Relaxed structures: amorphous Si30B25Ca25Al20 oxide

A learned potential made each cell by melting and quenching, and DFT then relaxed it at 0 K.

A cell of the glass, with its volume free (Al8B10Ca10O61Si12), relaxed in r2SCAN+rVV10:
101
Lattice="11.1247 0 0 0 11.1247 0 0 0 11.1247" pbc="T T T"
O 10.977 4.181 0.137
Ca 4.14 3.321 0.218
O 8.857 9.004 0.221
Al 2.24 9.076 0.211
Ca 8.861 3.035 0.444
O 0.498 9.226 0.365
O 3.362 7.897 0.771
O 4.84 10.867 0.843
Ca 1.038 1.025 0.999
Al 10.605 5.626 1.047
Ca 7.372 10.758 0.957
O 7.37 6.741 1.271
O 3.094 4.522 1.584
O 2.441 10.293 1.571
O 10.143 1.603 1.75
O 9.205 4.962 1.845
B 4.245 7.832 1.774
O 6.74 4.21 1.872
O 0.733 6.256 2.021
O 4.765 6.632 2.125
Si 7.698 5.476 2.174
Si 3.936 10.339 2.162
O 7.631 1.839 2.413
O 4.793 2.388 2.397
O 4.6 8.92 2.544
Si 3.728 5.485 2.606
O 2.129 1.828 2.711
Si 9.097 1.28 2.941
O 8.757 10.793 2.873
Al 6.35 2.925 3.024
B 1.216 6.379 3.238
Si 3.607 1.744 3.314
O 4.095 0.172 3.434
O 7.335 8.467 3.481
O 2.553 6.183 3.587
O 4.706 4.835 3.766
O 7.606 5.831 3.777
Al 8.733 9.414 3.891
O 10.308 8.715 3.966
O 0.452 6.747 4.344
O 9.559 1.816 4.392
Si 7.03 7.211 4.427
Ca 0.948 2.176 4.604
B 0.161 8.093 4.606
O 3.494 2.354 4.823
O 6.315 3.008 4.813
B 4.927 5.627 4.87
O 5.498 6.853 4.896
O 0.824 0.198 5.529
O 1.017 8.605 5.565
O 8.464 9.788 5.619
Al 4.763 3.167 5.672
O 0.826 4.131 5.76
O 7.822 7.472 5.832
O 4.426 5.007 5.989
Ca 1.988 6.041 6.026
Ca 9.656 0.527 6.233
Ca 7.994 3.592 6.34
B 8.436 8.601 6.314
Si 1.079 10.028 6.424
B 10.823 4.031 6.469
O 9.82 4.893 6.7
O 10.517 2.657 7.034
O 2.447 9.926 7.281
O 4.851 3.077 7.415
O 10.9 10.078 7.406
O 9.109 8.427 7.475
O 6.677 5.122 7.605
O 8.007 1.573 7.732
Al 4.857 4.847 7.845
O 0.98 6.464 7.971
O 3.535 6.021 8.147
B 9.9 9.441 8.227
B 10.788 2.634 8.396
Ca 9.903 6.429 8.378
O 4.912 8.973 8.569
Al 3.153 9.365 8.706
O 9 10.48 8.707
O 0.509 3.592 8.837
Si 8.745 0.904 9.031
Ca 6.193 2.228 8.985
Si 2.209 6.446 9.001
O 10.205 1.707 9.239
Si 7.004 5.092 9.231
O 10.485 8.634 9.255
O 7.998 3.904 9.631
O 7.643 6.55 9.603
O 2.378 8.021 9.569
B 5.68 8.805 9.551
O 5.456 4.61 9.658
O 4.617 1.215 10.145
O 1.978 5.315 10.161
O 3.216 10.342 10.223
Si 1.152 3.902 10.334
O 7.874 1.081 10.387
O 6.408 8.755 10.577
B 4.22 0.115 10.747
O 2.014 2.647 10.797
Si 10.346 8.512 10.852
O 10.157 6.883 11.019
Al 7.801 7.586 11.008

A cell of the glass, with its volume free (Al8B10Ca10O61Si12), relaxed in r2SCAN+rVV10:
101
Lattice="10.7685 0 0 0 10.7685 0 0 0 10.7685" pbc="T T T"
O 4.74 0.604 0.005
Si 7.25 8.52 0.061
Si 3.373 10.365 0.072
O 4.318 5.186 0.361
O 1.837 6.389 0.363
B 5.428 4.385 0.535
Al 2.591 4.809 0.459
O 3.873 8.917 0.579
Ca 8.824 4.998 0.773
O 6.957 0.665 0.86
O 10.219 6.863 0.967
B 0.857 7.043 1.028
O 8.451 9.15 0.952
O 6.365 7.572 1.069
Al 8.725 0.201 1.226
O 5.382 3.22 1.248
O 2.48 0.237 1.278
Al 5.483 1.51 1.384
O 10.506 10.267 1.365
Al 10.081 8.56 1.745
O 1.102 8.136 1.827
O 2.059 4.129 1.916
Al 0.977 0.479 2.141
O 0.212 1.953 2.539
Si 6.259 7.155 2.644
Ca 3.073 8.893 2.642
O 7.32 5.919 2.802
O 5.155 0.8 2.929
O 8.561 0.387 3.026
O 9.327 4.283 3.087
O 4.724 6.795 3.083
Si 2.392 3.725 3.396
O 9.509 8.623 3.447
O 2.997 2.227 3.494
O 6.607 8.409 3.585
Al 10.439 3.034 3.743
O 1.46 10.329 3.658
Si 8.15 5.027 3.946
Si 4.245 1.397 4.119
O 3.509 4.712 4.099
O 2.362 7.223 4.104
Si 8.891 9.976 4.088
Si 3.667 6.342 4.281
O 1.098 3.88 4.37
O 7.263 3.925 4.646
B 2.036 0.206 4.702
Ca 7.308 1.68 4.736
O 3.438 0.118 4.847
B 6.516 9.001 4.85
O 8.789 6.11 5.028
Ca 0.483 8.105 5.038
O 7.53 9.93 5.022
O 5.148 2.188 5.125
O 9.803 2.207 5.215
O 9.992 10.334 5.25
O 1.383 0.909 5.667
O 4.132 6.337 5.829
O 5.618 8.759 5.801
Ca 5.431 4.293 5.92
Si 10.517 0.938 5.995
O 6.656 6.357 6.025
B 7.962 6.649 6.008
Ca 1.831 4.835 6.353
O 0.365 6.511 6.648
O 1.82 8.983 6.747
O 7.426 1.744 6.913
Al 5.249 7.323 6.85
O 8.504 7.524 6.958
O 3.625 3.771 7.15
Ca 3.404 10.592 7.338
B 2.565 8.148 7.501
O 10.286 0.939 7.557
O 4.731 1.682 7.723
B 3.636 2.566 7.681
Ca 9.12 3.18 7.741
O 3.913 8.322 7.719
O 0.53 3.711 7.784
B 0.61 6.966 7.871
Si 6.325 2.011 8.027
O 2.493 1.946 8.186
O 6.374 3.644 8.175
O 1.962 7.13 8.271
O 5.567 6.445 8.416
O 8.366 5.433 8.549
Si 8.817 6.989 8.467
O 10.391 7.347 8.778
Si 1.411 2.986 8.906
Al 6.619 5.173 8.972
O 6.653 1.156 9.33
Ca 0.285 10.559 9.358
O 2.555 10.242 9.459
O 7.971 7.633 9.688
O 2.269 3.994 9.778
O 0.566 1.989 9.917
Ca 3.882 7.229 9.883
O 6.402 9.644 10.066
O 9.416 3.386 10.191
B 6.291 0.273 10.345
B 9.977 2.183 10.302
O 9.338 1.009 10.549
O 6.615 4.822 10.71

A cell of the glass, with its volume free (Al8B10Ca10O61Si12), relaxed in r2SCAN+rVV10:
101
Lattice="11.0336 0 0 0 11.0336 0 0 0 11.0336" pbc="T T T"
O 4.387 1.895 0.066
O 10.245 10.102 0.161
Si 3.255 0.789 0.333
B 10.235 2.181 0.349
O 4.048 10.413 0.339
O 4.983 8.254 0.378
O 2.585 8.588 0.415
B 3.905 9.05 0.377
Ca 1.796 4.636 0.8
Al 5.91 2.387 0.904
Al 6.633 8.759 0.864
O 0.15 2.897 0.973
Ca 5.048 5.849 1.098
O 9.844 1.121 1.298
O 6.205 4.007 1.318
B 9.901 10.74 1.313
B 2.187 7.593 1.36
O 7.122 7.24 1.552
O 2.465 1.092 1.719
O 2.894 6.52 1.688
O 0.952 7.894 1.906
O 6.515 10.091 1.929
O 6.11 1.606 2.477
O 9.628 10.098 2.455
O 3.113 3.624 2.553
O 0.36 5.648 2.61
Al 10.579 2.286 2.667
B 0.363 7.038 2.806
Si 2.664 2.152 2.948
Si 6.386 0.126 3.083
O 9.465 3.511 3.086
Si 7.327 6.966 3.121
Ca 7.118 3.733 3.314
O 8.409 5.81 3.429
O 5.861 6.244 3.49
O 1.139 2.447 3.589
Al 9.976 5.103 3.608
O 10.796 7.471 3.924
Si 9.3 10.809 3.906
O 7.764 0.274 3.967
O 10.283 1.074 3.963
O 7.625 8.273 3.996
O 3.475 1.37 4.102
O 5.175 10.738 4.113
Ca 2.176 4.818 4.276
B 3.912 0.093 4.393
O 3.056 10.242 5.008
O 10.834 4.842 5.14
Si 5.492 5.836 5.074
O 3.871 5.943 5.244
O 9.722 9.917 5.162
Al 0.552 1.917 5.274
O 6.042 4.325 5.256
Al 10.5 8.337 5.394
Al 7.659 8.111 5.734
O 0.863 0.364 5.982
O 1.833 3.04 6.044
O 6.37 6.867 6.016
O 1.094 8.721 6.062
Si 1.848 10.159 6.095
O 10.185 2.516 6.22
O 9.251 7.571 6.313
Si 10.21 4.146 6.502
O 7.273 9.547 6.676
O 8.885 4.813 7.02
Ca 3.03 6.964 7.02
O 4.341 8.722 7.043
Ca 9.552 0.353 7.157
Ca 6.884 4.029 7.344
Si 1.707 3.586 7.566
O 2.6 10.267 7.601
O 0.299 4.385 7.691
Al 5.994 9.088 7.692
B 3.911 9.848 7.672
O 2.77 4.768 7.938
O 7.675 2.047 8.226
Ca 8.91 6.696 8.374
O 4.932 10.46 8.36
O 4.963 3.497 8.478
O 4.747 6.188 8.541
O 0.322 0.544 8.705
O 1.885 2.432 8.699
O 6.498 7.827 8.737
B 6.11 6.52 8.788
O 1.638 7.45 8.798
Ca 5.391 1.492 9.019
Si 4.08 4.719 8.99
O 7.015 5.569 9.036
O 9.945 8.77 9.036
B 1.371 1.228 9.131
O 8.686 0.067 9.341
B 1.096 6.58 9.546
Ca 1.03 9.557 9.627
Si 8.212 1.612 9.667
Si 9.1 9.673 10.039
O 2.129 0.628 10.194
O 9.546 2.39 10.252
O 0.495 5.835 10.346
O 3.617 4.821 10.506
O 7.003 1.652 10.728
O 7.805 9.11 10.709

A cell of the glass, with its volume free (Al8B10Ca10O61Si12), relaxed in r2SCAN+rVV10:
101
Lattice="10.8904 0 0 0 10.8904 0 0 0 10.8904" pbc="T T T"
O 8.573 5.838 0.215
O 2.954 0.131 0.268
O 8.047 1.315 0.389
O 7.734 8.383 0.422
B 5.189 7.068 0.458
O 2.134 5.183 0.728
Al 1.745 9.703 0.68
Si 7.772 6.873 1.171
O 4.532 8.184 1.223
O 6.209 6.5 1.337
O 0.381 10.661 1.272
O 5.868 10.878 1.282
O 1.775 2.636 1.485
Si 7.003 1.101 1.603
Ca 4.127 1.77 1.752
Si 2.16 4.138 1.965
Al 0.88 1.262 2.088
O 2.176 8.851 2.204
O 6.317 2.366 2.269
O 3.722 4.038 2.486
Si 3.577 8.126 2.541
O 8.4 7.267 2.596
O 8.015 0.286 2.669
O 10.293 1.769 2.796
Ca 6.748 9.126 2.754
O 1.233 4.716 3.157
O 2.018 0.669 3.325
O 3.461 6.723 3.278
Si 9.18 0.984 3.581
O 4.249 9.21 3.671
O 9.338 4.786 3.837
Al 4.014 5.174 3.841
Al 9.122 6.461 3.988
O 4.168 1.45 4.066
Ca 1 9.615 4.106
B 3.033 0.794 4.266
O 10.564 7.482 4.42
Ca 6.01 2.741 4.472
O 5.661 5.106 4.545
O 9.775 10.595 4.458
O 8.547 2.083 4.606
O 5.717 7.696 4.56
Si 1.399 4.452 4.769
B 4.905 8.754 4.798
Al 9.633 3.553 4.945
O 7.622 9.578 4.888
O 2.975 4.463 5.073
O 0.463 3.238 5.226
O 7.938 6.643 5.258
B 0.636 7.055 5.27
B 8.828 9.915 5.307
O 2.74 0.014 5.426
Si 6.359 6.36 5.35
O 0.779 5.742 5.663
O 1.532 8.012 5.762
O 4.874 9.42 6
O 6.252 1.932 6.57
O 8.983 3.728 6.588
O 9.162 9.806 6.642
Si 3.666 10.361 6.645
Ca 8.389 1.482 6.778
O 6.017 6.536 6.888
O 0.149 0.836 7.109
Ca 7.273 8.473 7.144
Si 2.179 7.862 7.333
O 3.128 6.611 7.496
O 2.816 9.347 7.572
O 4.254 0.577 7.651
Si 5.35 1.819 7.888
O 2.328 2.959 7.975
Al 10.15 10.524 7.955
Ca 1.322 5.124 8.087
Al 0.917 1.958 8.18
Si 9.292 3.936 8.167
O 0.871 7.546 8.232
O 4.658 3.244 8.289
O 10.72 3.291 8.525
O 9.584 5.486 8.562
Ca 4.916 5.747 8.556
O 8.956 0.622 8.839
O 8.061 3.252 8.939
B 3.332 3.159 8.951
O 7.947 7.359 9.097
O 6.156 1.262 9.186
O 10.562 9.413 9.162
O 6.955 9.483 9.234
O 3.082 4.554 9.544
B 0.486 8.252 9.507
O 1.339 1.025 9.622
Al 7.801 1.675 9.619
Si 9.19 6.527 9.745
B 7.064 8.266 9.902
O 3.433 2.153 10.054
O 5.718 7.655 10.104
B 2.52 1.126 10.238
O 10.475 7.331 10.241
Ca 5.046 10.127 10.174
O 1.625 8.593 10.287
B 3.176 5.261 10.738
O 4.277 6.022 10.874
Ca 9.324 10.178 10.851

A cell of the glass, with its volume free (Al8B10Ca10O61Si12), relaxed in r2SCAN+rVV10:
101
Lattice="10.9606 0 0 0 10.9606 0 0 0 10.9606" pbc="T T T"
B 3.413 3.972 0.03
Al 8.198 6.638 0.079
Ca 0.759 7.945 0.059
O 9.85 6.672 0.518
O 8.631 2.683 0.644
O 9.592 0.251 0.691
O 7.516 5.146 0.762
Ca 0.912 1.042 0.923
O 5.322 9.897 0.91
Si 8.251 1.133 0.988
O 3.311 1.072 1.094
O 2.626 3.674 1.084
O 7.238 7.761 1.113
B 10.665 5.822 1.283
Ca 5.395 6.27 1.294
O 0.373 9.791 1.288
B 10.032 10.066 1.362
Si 8.475 4.061 1.489
O 0.953 6.154 1.503
O 10.001 4.64 1.763
O 9.113 9.375 2.146
O 5.418 2.362 2.228
Si 7.899 8.379 2.441
O 7.748 0.953 2.495
Si 4.089 1.46 2.476
Al 4.967 9.581 2.57
O 10.783 1.593 2.805
Al 2.841 4.054 2.771
O 4.244 7.974 2.809
O 7.962 3.667 2.992
O 3.989 5.411 3.011
Al 6.863 2.272 3.197
O 4.352 0.077 3.274
O 6.653 9.219 3.263
O 3.164 2.423 3.426
O 8.319 7.183 3.406
O 1.527 4.422 3.831
Ca 10.334 3.603 3.89
Si 3.862 6.796 3.885
Si 0.174 0.819 4.162
O 1.441 10.804 4.185
O 2.288 6.939 4.446
O 10.732 6.019 4.62
B 6.665 9.594 4.666
Si 1.317 5.655 4.839
Al 9.336 7.007 4.767
O 9.821 0.026 4.884
O 6.654 2.052 4.919
B 9.287 9.742 5.042
O 10.026 8.607 5.133
O 4.814 6.803 5.163
O 7.927 9.645 5.247
O 0.376 2.003 5.274
O 5.606 9.842 5.376
Ca 2.668 1.371 5.464
Ca 1.447 9.007 5.487
B 7.171 2.674 5.973
O 8.376 6.212 6.039
O 7.178 4.088 6.058
B 8.324 4.86 6.164
O 9.514 4.131 6.342
O 1.632 5.121 6.338
Al 4.666 7.203 6.836
O 2.935 3.16 6.878
B 1.8 3.877 6.969
O 1.598 0.044 7.114
Ca 10.215 1.113 7.06
O 7.617 1.916 7.066
O 3.201 8.167 7.112
O 0.63 7.942 7.324
Ca 6.808 10.333 7.286
O 6.024 8.053 7.605
O 0.698 3.416 7.722
O 9 10.05 7.819
Si 10.174 4.087 7.913
O 4.462 5.829 7.95
Ca 9.456 7.427 7.959
Ca 4.87 3.673 8.061
Si 1.974 8.015 8.175
B 7.885 2.73 8.299
O 9.281 2.801 8.506
O 10.003 5.432 8.673
Si 1.431 10.819 8.704
O 6.89 3.283 8.899
B 9.843 9.905 8.903
O 10.784 0.022 9.032
Si 6.303 7.944 9.204
O 1.936 9.341 9.185
O 2.215 6.883 9.322
O 7.607 7.022 9.45
Al 3.847 6.326 9.502
O 4.876 0.429 9.647
O 6.624 9.507 9.557
O 2.04 0.945 9.719
O 9.953 8.824 9.68
O 3.773 3.061 10.021
O 5.055 7.447 10.114
Al 3.595 1.349 10.354
Si 5.944 10.595 10.58
O 3.962 5.23 10.842
O 7.149 0.665 10.871

A cell of the glass, with its volume free (Al8B10Ca10O61Si12), relaxed in r2SCAN+rVV10:
101
Lattice="11.0784 0 0 0 11.0784 0 0 0 11.0784" pbc="T T T"
O 3.046 2.034 0.108
O 0.668 4.201 0.192
O 7.82 8.966 0.156
O 1.45 0.088 0.446
O 7.692 0.907 0.583
Ca 4.02 6.233 0.597
B 6.939 8.07 0.553
Ca 5.473 0.774 0.685
Si 3.759 3.313 0.793
O 0.593 8.127 1.098
Ca 9.857 9.769 1.159
B 8.68 1.477 1.326
Ca 0.612 2.237 1.268
O 3.92 10.463 1.266
O 9.927 0.936 1.434
O 2.912 4.371 1.637
Si 2.489 10.947 1.723
O 4.934 2.777 1.818
O 6.979 7.51 1.824
O 8.506 2.685 2.066
Ca 0.963 5.387 2.084
O 5.685 5.472 2.173
O 2.823 7.275 2.286
Si 1.556 8.276 2.368
O 2.351 1.228 2.639
B 6.529 6.467 2.567
O 1.834 9.818 2.736
O 10.561 3.792 2.814
B 9.478 2.997 2.992
Al 5.268 3.967 3.094
O 9.71 9.247 3.315
O 0.803 7.638 3.728
O 6.921 6.457 3.886
O 6.414 3.272 4.232
O 3.992 4.508 4.22
Si 10.385 8.163 4.183
O 9.369 2.491 4.312
O 9.583 6.732 4.307
Al 2.118 1.163 4.36
O 1.678 4.897 4.39
B 2.73 4.029 4.501
Ca 3.067 6.751 4.548
O 0.44 0.876 4.593
Si 8.119 6.385 4.929
O 2.584 2.752 5.027
Si 10.145 1.389 5.224
O 3.272 0.236 5.304
Ca 10.744 4.346 5.28
O 8.424 4.805 5.283
Si 7.11 3.829 5.542
O 9.114 0.214 5.558
O 10.567 8.625 5.802
O 3.765 8.983 5.833
B 3.777 10.309 6.073
O 6.202 4.985 6.227
O 7.738 7.36 6.153
O 4.406 6.409 6.522
Al 9.631 9.988 6.485
O 10.573 2.237 6.604
Ca 4.068 2.063 6.733
O 7.461 2.714 6.668
O 1.969 7.265 6.672
B 4.981 5.219 6.79
O 10.515 6.034 6.988
Al 0.353 7.56 7.02
Al 3.552 7.781 7.146
O 4.374 10.791 7.273
O 4.462 4.205 7.588
O 8.482 9.345 7.619
Si 7.801 7.882 7.683
O 10.7 10.763 7.731
Al 10.445 1.419 8.169
Si 7.952 2.945 8.232
O 9.026 4.188 8.246
Si 9.7 5.652 8.359
O 6.464 8.151 8.543
O 0.196 8.571 8.453
O 2.784 2.091 8.552
O 8.57 6.782 8.574
O 8.78 1.617 8.693
O 1.467 4.138 8.735
O 3.896 8.522 8.686
B 1.673 2.81 8.793
B 10.704 9.786 8.798
Si 4.235 10.146 8.817
O 6.652 3.212 9.118
O 5.662 5.997 9.11
Al 5.298 4.305 9.172
O 0.662 1.886 9.328
O 2.749 10.559 9.351
B 5.98 7.236 9.471
O 10.725 5.839 9.566
Ca 7.796 10.65 9.721
O 5.451 10.745 9.663
Si 1.046 5.122 10.028
O 10.237 10.125 9.973
Al 2.197 0.94 10.08
Ca 1.696 8.552 10.221
O 2.131 6.289 10.304
O 4.443 4.146 10.651
O 5.871 7.573 10.823
